Relaxed structures: Fm-3m PbTe(110) on I-42d ZnGeAs2(110)

3 cells of PbTe(110) on 2 of ZnGeAs2(110), with [1-1-2] along [1-10]; the film is strained by +0.3% and −0.9% in the plane and +0.4% along its normal. The learned potential PET-MAD placed the film on the substrate, for up to three pairs of terminations. DFT then relaxed up to 6 Å on each side of the interface, with the rest of the substrate held and the rest of the film rigid, and the same atoms of each slab alone.

The interface (48 As, 24 Ge, 30 Pb, 30 Te and 24 Zn atoms), relaxed in r2SCAN+rVV10:
156
Lattice="4.6568 6.5018 0 -9.0777 6.5018 0 0 0 60.48" pbc="T T F"
As -5.522 3.976 7.388
As 1.345 3.976 7.388
As -3.226 7.156 7.622
As 3.641 7.156 7.622
Zn -0.749 3.065 8.161
Ge -5.356 6.154 8.184
Ge 1.511 6.154 8.184
Zn -2.96 9.567 8.161
Zn -4.604 3.311 9.61
Zn 2.263 3.311 9.61
Ge -9.039 6.493 9.719
Ge -2.172 6.493 9.719
As -6.753 7.349 9.735
As 0.114 7.349 9.735
As -2.263 4.05 9.759
As -4.473 10.552 9.759
Ge -1.115 3.236 11.747
As 1.192 4.051 11.722
As -3.323 7.297 11.743
As 3.544 7.297 11.743
Ge -3.326 9.738 11.747
As -1.019 10.553 11.722
Zn -5.63 6.501 11.757
Zn 1.238 6.501 11.757
Zn 0 0 13.741
Ge -4.539 3.251 13.741
Ge 2.328 3.251 13.741
As -2.241 4.062 13.738
Zn -2.21 6.502 13.741
As -6.777 7.317 13.743
As 0.09 7.317 13.743
As -4.452 10.563 13.738
Zn -1.105 3.251 15.74
As -5.672 4.066 15.738
As 1.195 4.066 15.738
Ge -5.644 6.502 15.74
Ge 1.223 6.502 15.74
As -3.347 7.312 15.743
As 3.521 7.312 15.743
Zn -3.316 9.753 15.74
Ge 0 0 17.74
Zn -4.539 3.251 17.74
Zn 2.328 3.251 17.74
As -2.239 4.066 17.742
Ge -2.21 6.502 17.74
As -6.78 7.312 17.737
As 0.087 7.312 17.737
As -4.449 10.568 17.742
As -1.133 0.815 19.736
Ge -1.105 3.251 19.739
As 1.192 4.062 19.742
Zn -5.644 6.502 19.739
Zn 1.223 6.502 19.739
As -3.344 7.317 19.736
Ge -3.316 9.753 19.739
As -1.018 10.563 19.742
Zn 0 0 21.738
Ge -4.539 3.251 21.738
Ge 2.328 3.251 21.738
As -2.241 4.062 21.736
Zn -2.21 6.502 21.738
As -6.777 7.317 21.741
As 0.09 7.317 21.741
As -4.452 10.563 21.736
Zn -1.105 3.251 23.738
As -5.672 4.066 23.735
As 1.195 4.066 23.735
Ge -5.644 6.502 23.738
Ge 1.223 6.502 23.738
As -3.347 7.312 23.74
As 3.521 7.312 23.74
Zn -3.316 9.753 23.738
Zn -4.524 3.246 25.713
As -2.246 4.086 25.702
As -6.79 7.316 25.732
As 0.096 7.313 25.747
Zn -6.72 9.751 25.71
Ge -4.418 12.979 25.737
Ge -2.219 6.525 25.759
As -4.419 10.543 25.781
As -1.098 0.808 27.737
Ge -1.083 3.241 27.651
As 1.226 4.029 27.713
As -5.68 4.129 27.714
Zn 1.269 6.463 27.71
Zn -5.713 6.578 27.783
As -3.387 7.294 27.789
Ge -3.296 9.737 27.815
Ge 0.371 9.551 29.331
Zn -2.006 6.29 29.52
As -4.627 10.741 29.691
As -2.072 3.864 29.777
Zn -8.912 6.724 29.779
As 0.175 7.276 29.774
Ge 2.124 3.314 29.892
As -6.577 7.301 29.917
Pb -5.511 5.184 31.73
Te -3.609 9.908 31.959
Te -0.879 1.149 32.172
Te -2.381 5.764 32.444
Pb 0.715 6.643 32.545
Pb -7.111 8.826 32.601
Pb -4.562 12.035 34.357
Pb -1.725 3.433 34.493
Te -6.089 6.493 34.469
Te -0.049 8.897 34.494
Pb -3.059 7.689 34.671
Te 1.465 4.46 34.758
Te -0.868 1.238 36.888
Pb -5.407 4.489 36.888
Te -2.342 5.573 36.888
Pb 0.723 6.656 36.888
Pb -6.881 8.823 36.888
Te -3.815 9.907 36.888
Pb -1.605 3.405 39.198
Te 1.46 4.489 39.198
Te -6.144 6.656 39.198
Pb -3.078 7.74 39.198
Te -0.013 8.823 39.198
Pb -4.552 12.074 39.198
Te -0.868 1.238 41.509
Pb -5.407 4.489 41.509
Te -2.342 5.573 41.509
Pb 0.723 6.656 41.509
Pb -6.881 8.823 41.509
Te -3.815 9.907 41.509
Pb -1.605 3.405 43.819
Te 1.46 4.489 43.819
Te -6.144 6.656 43.819
Pb -3.078 7.74 43.819
Te -0.013 8.823 43.819
Pb -4.552 12.074 43.819
Te -0.868 1.238 46.129
Pb -5.407 4.489 46.129
Te -2.342 5.573 46.129
Pb 0.723 6.656 46.129
Pb -6.881 8.823 46.129
Te -3.815 9.907 46.129
Pb -1.605 3.405 48.44
Te 1.46 4.489 48.44
Te -6.144 6.656 48.44
Pb -3.078 7.74 48.44
Te -0.013 8.823 48.44
Pb -4.552 12.074 48.44
Te -0.903 1.226 50.86
Te -2.376 5.561 50.86
Te -3.85 9.895 50.86
Pb -5.419 4.479 50.979
Pb 0.712 6.646 50.979
Pb -6.892 8.813 50.979
Pb -1.463 3.458 52.923
Pb -2.937 7.792 52.923
Pb -4.41 12.127 52.923
Te 1.397 4.46 53.091
Te -6.207 6.627 53.091
Te -0.077 8.794 53.091

The strained slab of Fm-3m PbTe(110) alone (30 Pb and 30 Te atoms), relaxed in r2SCAN+rVV10:
60
Lattice="4.6568 6.5018 0 -9.0777 6.5018 0 0 0 34.56" pbc="T T F"
Te -1.038 1.301 6.855
Te -2.515 5.638 6.854
Te -3.986 9.973 6.851
Pb -5.367 4.637 7.018
Pb 0.761 6.806 7.02
Pb -6.841 8.973 7.02
Pb -1.725 3.491 8.965
Pb -3.199 7.824 8.964
Pb -4.673 12.157 8.966
Te 1.317 4.571 9.082
Te -6.287 6.739 9.081
Te -0.158 8.906 9.081
Te -0.976 1.333 11.505
Pb -5.514 4.584 11.505
Te -2.449 5.667 11.505
Pb 0.616 6.751 11.505
Pb -6.988 8.918 11.505
Te -3.923 10.002 11.505
Pb -1.712 3.5 13.816
Te 1.353 4.584 13.816
Te -6.251 6.751 13.816
Pb -3.186 7.835 13.816
Te -0.121 8.918 13.816
Pb -4.66 12.169 13.816
Te -0.976 1.333 16.126
Pb -5.514 4.584 16.126
Te -2.449 5.667 16.126
Pb 0.616 6.751 16.126
Pb -6.988 8.918 16.126
Te -3.923 10.002 16.126
Pb -1.712 3.5 18.437
Te 1.353 4.584 18.437
Te -6.251 6.751 18.437
Pb -3.186 7.835 18.437
Te -0.121 8.918 18.437
Pb -4.66 12.169 18.437
Te -0.976 1.333 20.747
Pb -5.514 4.584 20.747
Te -2.449 5.667 20.747
Pb 0.616 6.751 20.747
Pb -6.988 8.918 20.747
Te -3.923 10.002 20.747
Pb -1.712 3.5 23.057
Te 1.353 4.584 23.057
Te -6.251 6.751 23.057
Pb -3.186 7.835 23.057
Te -0.121 8.918 23.057
Pb -4.66 12.169 23.057
Te -1.01 1.321 25.478
Te -2.484 5.656 25.478
Te -3.957 9.99 25.478
Pb -5.526 4.574 25.597
Pb 0.604 6.741 25.597
Pb -7 8.908 25.597
Pb -1.57 3.553 27.541
Pb -3.044 7.887 27.541
Pb -4.518 12.222 27.541
Te 1.289 4.555 27.709
Te -6.315 6.722 27.709
Te -0.185 8.889 27.709
